Relaxed surfaces of BaHfSi3O9 (P-6c2)

Miller indices refer to the conventional cell with roughly a = 6.8 Å, c = 10.0 Å. A slab's termination, or an adsorbate's site, needn't be the most stable one. Unless it was free, the lattice is the bulk crystal's, which may come from another functional.

A (10-12) slab (6 Ba, 6 Hf, 54 O and 18 Si atoms), relaxed in r2SCAN with the first 28 atoms held:
84
Lattice="6.7723 0 0 0 15.428 0 0 0 28.3705" pbc="T T F"
O 1.676 4.211 12.851
O 1.71 11.925 12.851
Si 3.943 1.673 13.259
Si 6.216 9.387 13.259
O 2.38 1.296 13.582
O 2.593 6.935 13.595
O 1.006 9.01 13.582
O 0.794 14.649 13.595
O 4.303 3.166 13.744
Hf 3.386 5.023 13.693
O 5.856 10.88 13.744
Hf 0 12.737 13.693
O 4.884 0.649 14.135
O 5.275 8.363 14.135
Si 1.684 0.164 14.549
Si 1.703 7.878 14.549
O 5.096 5.728 14.627
O 5.062 13.442 14.627
Ba 0 3.537 14.963
Ba 3.386 11.251 14.963
Si 5.626 7.145 15.175
Si 4.532 14.859 15.175
O 0.492 7.038 15.267
O 2.895 14.752 15.267
O 2.47 4.683 15.519
O 0.917 12.397 15.519
O 0.794 0.959 15.63
O 2.593 8.673 15.63
O 0.802 5.689 7.95
O 2.584 13.403 7.95
Si 0.405 6.316 9.279
Si 2.981 14.03 9.279
O 2.717 0.251 9.525
O 0.669 7.965 9.525
O 4.431 3.609 9.619
O 5.727 11.323 9.619
O 5.601 6.09 9.862
O 4.558 13.804 9.862
Hf 3.29 2.07 10.049
Hf 0.096 9.784 10.049
O 1.651 2.891 10.607
Si 5.048 4.746 10.607
O 1.321 5.68 10.608
O 1.735 10.605 10.607
Si 5.11 12.46 10.607
O 2.065 13.394 10.608
Ba 3.158 7.667 11.09
Ba 0.228 15.381 11.09
O 6.255 4.01 11.427
Si 1.086 4.25 11.369
O 3.904 11.724 11.427
Si 2.3 11.964 11.369
O 4.229 1.48 11.662
O 3.978 5.302 11.686
O 5.93 9.194 11.662
O 6.18 13.016 11.686
O 4.999 7.48 16.595
O 5.159 15.194 16.595
O 4.459 4.144 17.104
Si 2.941 4.709 17.072
O 5.699 11.858 17.104
Si 0.445 12.423 17.072
Hf 0.123 0.464 17.435
Hf 3.263 8.178 17.435
O 6.129 2.29 17.574
O 4.029 10.004 17.574
O 2.734 6.177 17.745
O 0.652 13.891 17.745
O 1.97 3.652 17.864
O 1.416 11.366 17.864
Si 5.1 3.267 18.376
Si 5.059 10.981 18.376
O 1.601 1.061 18.666
O 1.786 8.775 18.666
O 3.924 2.28 18.94
O 6.234 9.994 18.94
Si 2.303 2.484 19.077
Si 1.084 10.198 19.077
O 5.712 4.281 19.411
O 4.446 11.995 19.411
Ba 0.981 5.375 19.926
Ba 2.405 13.089 19.926
O 1.845 3.169 20.418
O 1.541 10.883 20.418

A (11-20) slab (8 Ba, 8 Hf, 72 O and 24 Si atoms), relaxed in r2SCAN:
112
Lattice="10.0215 0 0 0 11.73 0 0 0 29.3256" pbc="T T F"
O 2.505 5.753 8.034
O 1.141 8.084 8.031
O 3.87 8.084 8.031
Si 2.505 7.408 8.439
Si 2.505 1.899 8.538
O 1.184 0.962 8.617
O 3.827 0.962 8.617
O 1.354 3.301 8.614
O 3.657 3.301 8.614
Si 2.505 4.467 8.933
O 7.516 2.845 8.957
O 7.516 8.304 9.144
Ba 5.176 9.453 9.444
Ba 9.856 9.453 9.444
Hf 5.234 2.115 9.742
Hf 9.799 2.115 9.742
O 7.516 5.633 9.849
Si 7.516 4.035 10.094
O 2.505 7.304 10.139
O 6.201 0.489 10.301
O 8.831 0.489 10.301
Si 7.516 7.231 10.328
O 2.505 4.719 10.522
O 6.085 3.637 10.836
O 8.948 3.637 10.836
Si 7.516 0.308 11.237
O 1.162 2 11.219
O 3.848 2 11.219
O 6.176 7.521 11.23
O 8.857 7.521 11.23
Si 2.505 6.184 11.286
O 2.505 11.394 11.411
Si 2.505 1.249 11.775
O 7.516 10.53 11.844
O 1.154 9.188 12.013
O 3.857 9.188 12.013
O 1.194 6.179 12.224
O 3.816 6.179 12.224
Si 2.505 10.006 12.328
O 7.516 1.367 12.473
Hf 5.025 7.697 12.867
Hf 10.007 7.697 12.867
Ba 0.083 3.908 13.227
Ba 4.928 3.908 13.227
O 2.505 1.426 13.403
Si 7.516 10.008 13.405
O 6.187 9.182 13.74
O 8.845 9.182 13.74
O 6.173 6.233 13.838
O 8.859 6.233 13.838
O 2.505 10.541 13.886
Si 7.516 1.228 14.134
O 7.516 11.324 14.393
Si 2.505 0.285 14.611
O 6.17 1.919 14.675
O 8.863 1.919 14.675
Si 7.516 6.15 14.715
O 1.159 7.784 14.651
O 3.852 7.784 14.651
O 2.505 5.459 14.932
Si 2.505 7.093 15.192
O 7.516 4.676 15.439
O 1.162 0.368 15.487
O 3.849 0.368 15.487
O 1.177 3.317 15.586
O 3.834 3.317 15.586
Si 2.505 4.143 15.921
O 7.516 7.291 15.923
Ba 5.094 9.773 16.099
Ba 9.938 9.773 16.099
Hf 0.015 1.832 16.459
Hf 4.996 1.832 16.459
O 2.505 7.232 16.853
Si 7.516 4.141 16.998
O 6.205 0.314 17.102
O 8.827 0.314 17.102
O 6.165 3.323 17.312
O 8.867 3.323 17.312
O 2.505 4.665 17.481
Si 7.516 7.114 17.55
O 7.516 5.529 17.914
Si 7.516 0.319 18.04
O 1.165 1.656 18.096
O 3.846 1.656 18.096
Si 2.505 6.173 18.088
O 6.173 7.865 18.106
O 8.859 7.865 18.106
O 1.074 9.502 18.489
O 3.937 9.502 18.489
O 7.516 10.584 18.803
Si 2.505 1.366 18.998
O 1.19 6.354 19.025
O 3.82 6.354 19.025
O 7.516 1.439 19.186
Si 2.505 9.9 19.231
O 2.505 11.498 19.477
Hf 0.223 7.98 19.583
Hf 4.788 7.98 19.583
Ba 0.166 3.588 19.881
Ba 4.845 3.588 19.881
O 2.505 2.439 20.181
O 2.505 8.71 20.369
Si 7.516 10.332 20.392
O 6.195 6.827 20.709
O 8.838 6.827 20.709
O 6.364 9.166 20.711
O 8.668 9.166 20.711
Si 7.516 7.764 20.788
Si 7.516 1.543 20.887
O 6.152 2.219 21.294
O 8.88 2.219 21.294
O 7.516 11.618 21.292

A (10-11) slab (6 Ba, 6 Hf, 54 O and 18 Si atoms), relaxed in r2SCAN with the first 33 atoms held:
84
Lattice="6.7723 0 0 3.3862 11.6116 0 0 0 30.4162" pbc="T T F"
O 2.38 4.105 12.392
Ba 6.772 6.674 12.962
O 0.794 2.148 13.086
O 4.884 3.675 13.127
O 2.47 7.939 13.112
O 5.096 10.943 13.277
Si 1.684 3.353 13.677
Hf 6.772 0.375 13.805
O 7.566 4.458 14.438
O 5.062 1.347 14.457
Si 4.532 2.866 14.509
Si 2.83 8.68 14.495
O 9.242 10.248 14.463
O 2.895 2.794 14.631
O 4.392 8.429 14.923
Ba 6.772 10.999 15.493
O 0.917 0.652 15.643
O 5.979 6.473 15.617
O 8.661 7.999 15.658
O 5.062 3.656 15.808
Si 5.089 7.677 16.208
Hf 6.772 4.699 16.336
Si 0.557 1.393 17.026
O 0.917 2.961 16.994
O 1.71 5.671 16.987
Si 2.24 7.19 17.04
O 5.979 8.782 16.969
O 3.878 7.119 17.162
O 5.766 1.142 17.454
Ba 3.386 3.712 18.024
O 7.566 10.798 18.148
O 1.498 0.712 18.189
O 5.856 4.977 18.174
O 4.427 5.014 7.972
Ba 3.063 9.253 8.003
O 8.475 7.052 8.203
O 5.419 10.553 8.151
O 5.316 2.284 8.408
Hf 3.712 3.157 8.783
Si 5.088 6.005 8.963
O 2.566 1.47 9.065
O 1.921 4.392 9.112
Si 8.193 5.933 9.285
Si 6.089 11.448 9.262
O 4.38 7.331 9.434
O 6.516 5.72 9.557
O 7.693 11.131 9.698
Ba 7.002 2.356 10.181
O 4.356 3.679 10.603
O 9.393 9.408 10.59
O 5.29 11.157 10.7
O 8.606 6.489 10.798
Si 8.439 10.633 11.083
Hf 3.394 7.662 11.307
O 5.912 0.129 11.893
O 5.107 8.666 11.924
Si 3.946 4.38 11.987
O 4.371 5.934 11.984
Si 5.635 10.194 11.954
O 7.268 10.068 12.094
O 8.496 7.981 18.36
Si 5.121 0.335 18.72
Hf 6.858 8.957 18.833
Si 6.248 5.733 19.53
O 5.85 7.285 19.541
O 4.281 1.459 19.574
O 9.714 11.338 19.646
Si 1.137 0.134 19.669
O 7.78 5.403 19.972
O 5.396 10.38 19.971
O 5.332 4.92 20.701
O 1.475 1.242 20.761
O 2.718 3.621 20.82
O 7.504 9.282 20.773
Ba 3.275 8.252 21.171
Hf 3.367 1.736 21.29
Si 1.819 4.876 21.318
Si 6.28 10.079 21.517
Si 5.851 3.904 21.801
O 2.568 6.03 22.049
O 6.857 11.515 22.024
O 7.342 4.142 22.246
O 4.957 2.738 22.295
O 5.236 9.287 22.364

A (10-10) slab (4 Ba, 4 Hf, 36 O and 12 Si atoms), relaxed in r2SCAN with the first 26 atoms held:
56
Lattice="6.7723 0 0 0 10.0215 0 0 0 26.1556" pbc="T T F"
Si 5.089 2.505 10.705
Si 1.684 7.516 10.705
O 5.979 1.168 10.803
O 5.979 3.843 10.803
O 0.794 6.178 10.803
O 0.794 8.854 10.803
Si 2.24 2.505 11.669
Si 4.532 7.516 11.669
O 3.878 2.505 11.81
O 2.895 7.516 11.81
Hf 0 0 12.32
Hf 0 5.011 12.32
O 1.71 1.168 12.391
O 1.71 3.843 12.391
O 5.062 6.178 12.391
O 5.062 8.854 12.391
O 5.856 1.168 13.765
O 5.856 3.843 13.765
O 0.917 6.178 13.765
O 0.917 8.854 13.765
Ba 3.386 0 14.275
Ba 3.386 5.011 14.275
Si 6.216 2.505 14.585
Si 0.557 7.516 14.585
O 1.006 2.505 15.081
O 5.766 7.516 15.081
O 2.228 1.177 7.938
O 2.228 3.834 7.938
O 4.544 6.187 7.938
O 4.544 8.845 7.938
Ba 0 0 8.434
Ba 0 5.011 8.434
Si 2.701 2.505 8.674
Si 4.071 7.516 8.674
O 4.324 2.505 9.235
O 2.448 7.516 9.235
O 1.848 2.505 10.131
O 4.924 7.516 10.131
O 5.292 2.505 15.997
O 1.48 7.516 15.997
Si 1.557 2.505 16.597
Si 5.215 7.516 16.597
O 2.489 1.187 16.74
O 2.489 3.824 16.74
O 4.283 6.197 16.74
O 4.283 8.835 16.74
Si 5.552 2.505 17.633
Si 1.22 7.516 17.633
O 0.42 2.505 17.745
O 6.353 7.516 17.745
Hf 3.386 0 17.976
Hf 3.386 5.011 17.976
O 4.918 1.204 18.354
O 4.918 3.806 18.354
O 1.854 6.215 18.354
O 1.854 8.817 18.354
